Relaxed surfaces of CuZn (Pm-3m)

Miller indices refer to the conventional cell with roughly a = 2.9 Å. A slab's termination, or an adsorbate's site, needn't be the most stable one. Unless it was free, the lattice is the bulk crystal's, which may come from another functional.

A (110) slab (4 Cu and 4 Zn atoms), relaxed in r2SCAN:
8
Lattice="2.9189 0 0 0 4.128 0 0 0 20.332" pbc="T T F"
Zn 1.459 2.064 6.917
Cu 0 0 7.201
Cu 0 2.064 9.007
Zn 1.459 0 9.237
Zn 1.459 2.064 11.095
Cu 0 0 11.325
Cu 0 2.064 13.131
Zn 1.459 0 13.415

A (110) slab with H added as an adsorbate (8 Cu, 1 H and 8 Zn atoms), relaxed in r2SCAN with the first 8 atoms held:
17
Lattice="2.9189 4.128 0 -2.9189 4.128 0 0 0 20.332" pbc="T T F"
Zn -1.459 2.064 5.667
Zn 1.459 2.064 5.667
Cu 0 0 5.951
Cu 0 4.128 5.951
Cu 0 2.064 7.757
Cu 0 6.192 7.757
Zn -1.459 4.128 7.987
Zn 1.459 4.128 7.987
Zn -1.459 6.185 9.811
Zn 1.459 6.162 9.966
Cu -2.896 4.109 10.112
Cu -0.023 4.109 10.112
Cu 0.131 2.102 11.977
Cu -0.131 6.23 11.977
Zn 1.459 4.27 12.141
Zn -1.459 4.045 12.223
H -1.459 5.796 12.977

A (110) slab with H added as an adsorbate (8 Cu, 1 H and 8 Zn atoms), relaxed in r2SCAN with the first 8 atoms held:
17
Lattice="2.9189 4.128 0 -2.9189 4.128 0 0 0 20.332" pbc="T T F"
Zn -1.459 2.064 5.667
Zn 1.459 2.064 5.667
Cu 0 0 5.951
Cu 0 4.128 5.951
Cu 0 2.064 7.757
Cu 0 6.192 7.757
Zn -1.459 4.128 7.987
Zn 1.459 4.128 7.987
Zn -1.405 2.039 9.867
Zn 1.405 2.039 9.867
Cu 0 8.199 10.036
Cu 0 4.141 10.19
Cu 0 6.279 11.827
Cu 0 2.228 12.005
Zn -1.496 4.252 12.206
Zn 1.496 4.252 12.206
H 0 1.023 13.12

A (110) slab with CO added as an adsorbate (1 C, 8 Cu, 1 O and 8 Zn atoms), relaxed in r2SCAN with the first 8 atoms held:
18
Lattice="2.9189 4.128 0 -2.9189 4.128 0 0 0 20.332" pbc="T T F"
Zn -1.459 2.064 5.667
Zn 1.459 2.064 5.667
Cu 0 0 5.951
Cu 0 4.128 5.951
Cu 0 2.064 7.757
Cu 0 6.192 7.757
Zn -1.459 4.128 7.987
Zn 1.459 4.128 7.987
Zn -1.394 2.057 9.915
Zn 1.394 2.057 9.915
Cu 0 8.21 10.04
Cu 0 4.156 10.053
Cu 0 6.193 11.883
Zn -1.467 4.135 12.099
Zn 1.467 4.135 12.099
Cu 0 2.078 12.152
C 0 2.084 13.994
O 0 2.087 15.135

A (110) slab with CO added as an adsorbate (1 C, 8 Cu, 1 O and 8 Zn atoms), relaxed in r2SCAN with the first 8 atoms held:
18
Lattice="2.9189 4.128 0 -2.9189 4.128 0 0 0 20.332" pbc="T T F"
Zn -1.459 2.064 5.667
Zn 1.459 2.064 5.667
Cu 0 0 5.951
Cu 0 4.128 5.951
Cu 0 2.064 7.757
Cu 0 6.192 7.757
Zn -1.459 4.128 7.987
Zn 1.459 4.128 7.987
Zn -1.459 6.191 9.822
Zn -1.459 2.073 9.925
Cu 0.007 4.132 10.125
Cu 2.912 4.132 10.125
Cu 0.144 2.08 12.03
Cu -0.144 6.208 12.03
Zn -1.459 3.964 12.157
Zn 1.459 4.325 12.166
C 1.459 2.084 13.53
O 1.459 2.083 14.693
